Relaxed surfaces of P4Li24Zn7Cu (P3m1)

Miller indices refer to the conventional cell with roughly a = 8.4 Å, c = 7.9 Å. A slab's termination, or an adsorbate's site, needn't be the most stable one. Unless it was free, the lattice is the bulk crystal's, which may come from another functional.

A (0001) slab (2 Cu, 48 Li, 8 P and 14 Zn atoms), relaxed in PBEsol with the first 32 atoms held:
72
Lattice="8.4456 0 0 -4.2228 7.3141 0 0 0 29.9549" pbc="T T F"
Li 4.223 2.438 11.815
Li 0 2.443 11.859
Li -2.107 6.093 11.859
Li 2.107 6.093 11.859
Li 2.115 1.221 12.496
Li 6.331 1.221 12.496
Li 0 4.876 12.468
Li 4.223 4.872 12.496
P 0 0 13.421
P 4.223 0.001 13.414
P 2.112 3.656 13.414
P 6.333 3.656 13.414
Li 0 2.441 14.339
Li 4.223 2.438 14.307
Li -2.108 6.093 14.339
Li 2.108 6.093 14.339
Li 2.121 1.225 14.977
Li 6.324 1.225 14.977
Li 0 4.876 15.002
Li 4.223 4.865 14.977
Li 0 0 16.036
Li -2.107 3.66 16.03
Li 2.107 3.66 16.03
Li 0 7.309 16.03
Zn 4.223 2.438 17.102
Zn 0 2.479 17.135
Zn -2.076 6.074 17.135
Zn 2.076 6.074 17.135
Zn 2.109 1.218 17.618
Zn 6.337 1.218 17.618
Cu 0 4.876 17.592
Zn 4.223 4.879 17.618
Li 2.042 1.179 7.278
Li -0.071 4.835 7.348
Li 6.076 3.508 8.086
Li 3.958 7.161 8.115
Li 4.462 0.13 8.195
Li 2.344 3.799 8.195
Zn 0.028 2.501 9.093
Zn -2.043 6.088 9.093
Zn 4.175 2.41 9.322
Zn 2.035 6.051 9.362
Zn 6.364 1.24 9.668
Zn 4.256 4.891 9.668
Zn 2.072 1.196 9.772
Cu -0.025 4.862 9.764
Li -2.081 3.674 10.757
Li 2.081 3.666 10.817
Li -0.007 7.283 10.817
Li 4.219 7.312 10.789
Li -2.093 3.668 18.728
Li 2.081 3.871 18.687
Li 0.17 7.181 18.687
Li 4.041 7.209 18.716
Li 0.569 2.108 19.783
Li 3.632 2.097 19.755
Li -2.113 6.753 19.783
Li -0.222 4.748 20.194
Li 6.327 1.484 20.277
Li 4.449 4.737 20.277
Li 2.103 6.09 20.371
P 0.003 0.002 21.369
P 4.214 0.009 21.356
P 2.114 3.645 21.356
P -2.083 3.674 21.575
Li 2.118 1.223 21.842
Li -0.088 2.472 22.186
Li 4.331 2.501 22.161
Li -2.126 6.002 22.186
Li 6.324 0.578 22.535
Li 0.446 5.133 22.483
Li 3.662 5.187 22.535

A (0001) slab (2 Cu, 48 Li, 8 P and 14 Zn atoms), relaxed in PBEsol with the first 32 atoms held:
72
Lattice="8.4456 0 0 -4.2228 7.3141 0 0 0 28.9272" pbc="T T F"
Li 2.115 1.221 11.444
Li 6.331 1.221 11.444
Li 0 4.876 11.415
Li 4.223 4.872 11.444
P 0 0 12.369
P 4.223 0.001 12.362
P 2.112 3.656 12.362
P 6.333 3.656 12.362
Li 0 2.441 13.286
Li 4.223 2.438 13.255
Li -2.108 6.093 13.286
Li 2.108 6.093 13.286
Li 2.121 1.225 13.925
Li 6.324 1.225 13.925
Li 0 4.876 13.95
Li 4.223 4.865 13.925
Li 0 0 14.983
Li -2.107 3.66 14.977
Li 2.107 3.66 14.977
Li 0 7.309 14.977
Zn 4.223 2.438 16.049
Zn 0 2.479 16.082
Zn -2.076 6.074 16.082
Zn 2.076 6.074 16.082
Cu 0 4.876 16.54
Zn 2.109 1.218 16.565
Zn 6.337 1.218 16.565
Zn 4.223 4.879 16.565
Li -2.081 3.675 17.645
Li 2.081 3.675 17.645
Li 0 7.279 17.645
Li 0 0 17.669
Li 0 0 6.938
Li -2.064 3.684 6.923
Li 2.064 3.684 6.923
Li 0 7.259 6.923
Zn 4.223 2.438 8.135
Zn 0 2.487 8.215
Zn -2.069 6.071 8.215
Zn 2.069 6.071 8.215
Zn 2.109 1.218 8.536
Zn 6.336 1.218 8.536
Zn 4.223 4.879 8.536
Cu 0 4.876 8.625
Li 0 0 9.731
Li -2.09 3.669 9.705
Li 2.09 3.669 9.705
Li 0 7.29 9.705
Li 4.223 2.438 10.774
Li 0 2.453 10.827
Li -2.098 6.087 10.827
Li 2.098 6.087 10.827
Li 4.223 2.438 18.499
Li 0 2.424 18.552
Li -2.123 6.102 18.552
Li 2.123 6.102 18.552
Li 2.119 1.223 19.445
Li 6.327 1.223 19.445
Li 0 4.876 19.385
Li 4.223 4.867 19.445
P 0 0 20.455
P -2.109 3.658 20.483
P 2.109 3.658 20.483
P 0 7.312 20.483
Li 0 2.431 21.017
Li 4.223 2.438 20.972
Li -2.117 6.098 21.017
Li 2.117 6.098 21.017
Li 0 4.876 21.923
Li 2.131 1.23 21.974
Li 6.315 1.23 21.974
Li 4.223 4.854 21.974

A (02-21) slab (4 Cu, 96 Li, 16 P and 28 Zn atoms), relaxed in PBEsol with the first 56 atoms held:
144
Lattice="8.4456 0 0 -4.2228 17.4244 0 0 0 27.2287" pbc="T T F"
Li 2.108 5.45 11.236
Li 6.337 5.45 11.236
Li 4.223 14.133 11.225
Li 0 14.16 11.241
Zn 2.114 0.225 11.506
Zn 6.332 0.225 11.506
Cu 0 8.914 11.497
Zn 4.223 8.936 11.51
P 0 4.098 11.957
P 4.223 4.105 11.959
P -2.112 12.811 11.956
P 2.112 12.811 11.956
Zn 2.076 7.996 12.393
Zn 6.37 7.996 12.393
Zn 0 16.682 12.449
Zn 4.223 16.669 12.398
Li 2.108 2.753 12.679
Li 6.338 2.753 12.679
Li 0 11.44 12.665
Li 4.223 11.467 12.674
Li 0 6.475 13.049
Li 4.223 6.478 13.057
Li -2.107 15.184 13.057
Li 2.107 15.184 13.057
Li 0 1.624 13.498
Li 4.223 1.661 13.52
Li -2.107 10.376 13.514
Li 2.107 10.376 13.514
Li 2.102 5.003 13.724
Li 6.344 5.003 13.724
Li 0 13.74 13.729
Li 4.223 13.722 13.709
Li 0 8.909 14.142
Li 2.142 0.174 14.19
Li 6.304 0.174 14.19
Li 4.223 8.916 14.184
Li 0 3.885 14.544
Li 4.223 3.912 14.56
Li -2.108 12.627 14.555
Li 2.108 12.627 14.555
Zn 2.114 7.402 14.826
Zn 6.332 7.402 14.826
Cu 0 16.091 14.816
Zn 4.223 16.113 14.83
P 2.11 2.563 15.275
P 6.335 2.563 15.275
P 0 11.275 15.276
P 4.223 11.282 15.278
Zn 0 6.422 15.717
Zn -2.076 15.173 15.712
Zn 2.076 15.173 15.712
Zn 4.223 6.434 15.768
Li 0 1.22 15.993
Li 4.223 1.193 15.985
Li -2.108 9.93 15.998
Li 2.108 9.93 15.998
Li 0 0.274 6.927
Li 0 5.423 7.384
Li 0 16.749 7.357
Li 2.066 3.32 7.497
Li 6.38 3.32 7.497
Li -1.674 7.928 7.454
Li 1.674 7.928 7.454
Li 4.223 12.115 7.47
Li 0 12.172 7.457
Li 4.223 6.702 7.801
Li -2.274 15.295 7.793
Li 2.274 15.295 7.793
Zn 4.223 1.772 8.326
Zn -2.094 10.486 8.278
Zn 2.094 10.486 8.278
Cu 0 2.011 8.516
P 2.1 5.655 8.679
P 6.345 5.655 8.679
P 0 14.433 8.681
P 4.223 14.257 8.799
Zn 2.058 0.739 8.909
Zn 6.388 0.739 8.909
Zn 4.223 9.408 8.889
Li 4.223 4.33 9.075
Zn 0 9.47 9.087
Li -2.102 13.026 9.183
Li 2.102 13.026 9.183
Li 0 4.336 9.516
Li 4.223 16.66 9.644
Li 2.221 8.006 9.849
Li 6.225 8.006 9.849
Li 0 16.7 9.834
Li 0 6.767 9.891
Li 2.149 3.194 10.144
Li 6.297 3.194 10.144
Li 4.223 11.909 10.129
Li 0 11.97 10.16
Li -2.122 15.207 10.343
Li 2.122 15.207 10.343
Li 4.223 6.438 10.359
Li 0 1.716 10.926
Li 4.223 1.749 10.922
Li -2.073 10.459 10.914
Li 2.073 10.459 10.914
Li 2.124 4.915 16.315
Li 6.322 4.915 16.315
Li 4.223 13.639 16.33
Li 0 13.655 16.296
Li 0 8.915 16.843
Li 2.113 0.103 17.009
Li 6.332 0.103 17.009
Li 0 3.487 17.036
Li 4.223 3.451 17.05
Li -2.015 12.173 17.099
Li 2.015 12.173 17.099
Li 2.014 7.361 17.385
Li 6.432 7.361 17.385
Li 4.223 8.602 17.422
Li 0 16.089 17.352
Li 4.223 16.097 17.399
Li 4.223 11.07 17.729
Li 2.111 2.396 17.947
Li 6.335 2.396 17.947
Cu 4.223 5.865 18.154
Li 0 10.994 18.181
Zn 0 5.934 18.305
Zn -2.134 14.685 18.31
Zn 2.134 14.685 18.31
P 0 1.019 18.52
P 4.223 1.008 18.524
P -2.126 9.714 18.565
P 2.126 9.714 18.565
Zn 2.168 4.919 18.913
Zn 6.278 4.919 18.913
Zn 0 13.576 18.879
Zn 4.223 13.476 18.961
Li 0 8.604 19.417
Li 2.102 0.42 19.592
Li 6.343 0.42 19.592
Li 0 3.295 19.716
Li 4.223 3.292 19.725
Li 2.632 7.432 19.753
Li 5.814 7.432 19.753
Li -2.077 12.016 19.758
Li 2.077 12.016 19.758
Li 0 16.049 19.799
Li 4.223 15.973 19.848
Li 4.223 10.014 19.873

A (10-10) slab (2 Cu, 48 Li, 8 P and 14 Zn atoms), relaxed in PBEsol with the first 30 atoms held:
72
Lattice="7.9075 0 0 0 8.4456 0 0 0 28.7717" pbc="T T F"
Li 2.606 2.107 11.945
Li 5.274 2.081 11.931
P 7.898 2.112 11.949
Li 2.606 6.339 11.945
P 7.898 6.333 11.949
Li 5.274 6.365 11.931
Zn 3.711 0 13.126
Li 0.915 0 13.164
Li 6.343 0 13.163
Li 0.884 4.223 13.167
Zn 3.678 4.223 13.167
Li 6.299 4.223 13.167
Li 1.554 2.121 14.38
Zn 4.194 2.109 14.388
Li 6.98 2.115 14.384
Li 1.554 6.324 14.38
Zn 4.194 6.337 14.388
Li 6.98 6.331 14.384
Li 2.612 0 15.605
Li 5.298 0 15.605
P 7.905 0 15.605
Li 2.606 4.223 15.61
Li 5.274 4.223 15.64
P 7.898 4.223 15.604
Li 0.915 2.114 16.826
Zn 3.711 2.147 16.845
Li 6.343 2.115 16.826
Li 0.915 6.331 16.826
Zn 3.711 6.298 16.845
Li 6.343 6.33 16.826
Li 7.463 2.124 7.072
Li 7.855 6.347 7.144
Zn 4.352 2.155 7.303
Li 2.475 4.248 8.133
Li 2.469 8.441 8.12
Li 5.45 4.398 8.203
Li 5.427 8.33 8.264
P 7.898 4.252 8.438
P 7.891 8.437 8.434
Li 1.043 2.118 9.258
Li 6.479 2.129 9.475
Li 1.112 6.341 9.485
Li 6.613 6.348 9.548
Zn 3.85 6.381 9.483
Zn 3.706 2.055 9.614
Li 1.491 0.07 10.681
Li 1.455 4.163 10.702
Zn 4.161 4.24 10.669
Cu 4.152 8.424 10.703
Li 6.909 0.014 10.758
Li 6.929 4.23 10.765
Li 1.381 4.205 17.915
Li 6.954 0.026 18.024
Cu 4.064 4.218 18.032
Zn 4.123 0.033 18.069
Li 6.799 4.202 18.207
Li 1.39 0.017 18.668
Li 2.561 6.24 19.138
Li 5.262 6.36 19.148
P 7.894 2.144 19.197
Li 2.628 2.227 19.182
P 7.845 6.288 19.264
Li 5.358 2.171 19.437
Li 1.021 4.172 20.332
Zn 3.728 4.229 20.427
Zn 3.601 0.106 20.507
Li 6.511 8.256 20.562
Li 6.34 4.748 20.846
Li 1.256 1.466 21.194
Li 1.404 6.861 21.283
Zn 4.139 6.403 21.509
Li 4.132 2.179 22.086

A (20-21) slab (4 Cu, 96 Li, 16 P and 28 Zn atoms), relaxed in PBEsol with the first 56 atoms held:
144
Lattice="8.4456 0 0 4.2228 17.4244 0 0 0 27.0974" pbc="T T F"
Zn 4.223 8.516 11.204
Zn 8.446 8.469 11.228
Zn 6.298 17.202 11.261
Zn 10.593 17.202 11.261
Li 2.102 6.031 11.438
Li 6.344 6.031 11.438
Li 8.446 14.736 11.453
Li 4.223 14.764 11.453
P 4.223 4.105 11.896
P 8.446 4.099 11.892
P 6.335 12.81 11.893
P 10.556 12.81 11.893
Li 2.107 2.174 12.349
Li 6.338 2.174 12.349
Li 8.446 10.848 12.328
Li 4.223 10.889 12.342
Cu 4.223 17.115 12.54
Zn 8.446 17.139 12.548
Zn 2.114 8.425 12.552
Zn 6.332 8.425 12.552
Li 4.223 6.478 12.993
Li 8.446 6.47 12.996
Li 6.33 15.186 12.989
Li 10.562 15.186 12.989
Li 2.108 4.425 13.389
Li 6.337 4.425 13.389
Li 4.223 13.139 13.384
Li 8.446 13.109 13.374
Li 4.223 2.24 13.724
Li 8.446 2.216 13.709
Li 6.338 10.955 13.719
Li 10.554 10.955 13.719
Li 2.081 0.189 14.095
Li 6.365 0.189 14.095
Li 4.223 8.916 14.121
Li 8.446 8.879 14.143
Zn 8.446 15.646 14.547
Zn 4.223 15.693 14.524
Zn 2.076 6.955 14.58
Zn 6.37 6.955 14.58
Li 4.223 4.489 14.772
Li 8.446 4.516 14.772
Li 6.344 13.208 14.757
Li 10.547 13.208 14.757
P 2.112 2.563 15.213
P 6.333 2.563 15.213
P 4.223 11.282 15.215
P 8.446 11.276 15.211
Li 4.223 0.6 15.647
Li 8.446 0.642 15.662
Li 6.338 9.351 15.668
Li 10.553 9.351 15.668
Zn 4.223 6.891 15.868
Cu 8.446 6.867 15.86
Zn 6.332 15.602 15.872
Zn 10.56 15.602 15.872
Li 2.105 0.771 6.502
Li 6.34 0.771 6.502
Li 4.223 9.394 6.638
Li 8.446 9.456 6.577
Li 2.116 3.473 7.434
Li 6.329 3.473 7.434
Li 4.223 12.151 7.496
Li 8.446 12.173 7.488
Li 4.223 6.485 7.706
Li 8.446 6.53 7.723
Li 6.331 15.255 7.723
Li 10.56 15.255 7.723
Zn 4.223 1.585 7.909
Zn 8.446 1.593 7.903
Zn 6.296 10.307 7.996
Zn 10.595 10.307 7.996
P 2.111 5.532 8.741
P 6.334 5.532 8.741
P 4.223 14.258 8.744
P 8.446 14.257 8.751
Li 4.223 4.015 9.015
Li 8.446 4.014 8.996
Li 6.327 12.753 9.032
Li 10.564 12.753 9.032
Zn 2.11 1.116 9.117
Zn 6.335 1.116 9.117
Zn 8.446 9.841 9.138
Cu 4.223 9.883 9.139
Li 2.146 7.937 9.322
Li 6.3 7.937 9.322
Li 8.446 16.649 9.343
Li 4.223 16.653 9.338
Li 4.223 6.072 10.164
Li 8.446 6.06 10.154
Li 6.33 14.797 10.171
Li 10.561 14.797 10.171
Li 2.105 3.72 10.406
Li 6.34 3.72 10.406
Li 4.223 12.417 10.395
Li 8.446 12.435 10.415
Li 4.223 1.731 10.753
Li 8.446 1.699 10.765
Li 6.312 10.439 10.751
Li 10.579 10.439 10.751
Li 4.223 13.647 16.346
Li 2.112 4.941 16.362
Li 6.334 4.941 16.362
Li 8.446 13.639 16.35
Li 4.223 2.918 16.699
Li 8.446 2.95 16.701
Li 6.31 11.65 16.704
Li 10.581 11.65 16.704
Li 2.117 0.593 16.946
Li 6.329 0.593 16.946
Li 8.446 9.207 16.938
Li 4.223 9.339 16.939
Li 2.107 7.437 17.742
Li 6.339 7.437 17.742
Li 8.446 16.125 17.824
Li 4.223 16.162 17.761
Zn 4.223 5.55 18.001
Zn 8.446 5.603 17.957
Li 8.446 11.316 18.007
Zn 6.325 14.226 17.981
Zn 10.567 14.226 17.981
Li 2.113 2.636 18.111
Li 6.333 2.636 18.111
Li 4.223 11.35 18.199
P 4.223 1.111 18.378
P 8.446 1.136 18.36
P 6.331 9.825 18.362
P 10.56 9.825 18.362
Cu 8.446 13.701 19
Zn 2.1 5.073 19.194
Zn 6.345 5.073 19.194
Zn 4.223 13.837 19.241
Li 2.084 0.14 19.397
Li 6.362 0.14 19.397
Li 4.223 8.764 19.354
Li 8.446 8.842 19.391
Li 6.43 11.915 19.627
Li 10.462 11.915 19.627
Li 4.223 3.185 19.667
Li 8.446 3.199 19.668
Li 6.576 14.614 20.516
Li 10.316 14.614 20.516
Li 4.223 5.874 20.614
Li 8.446 5.899 20.599
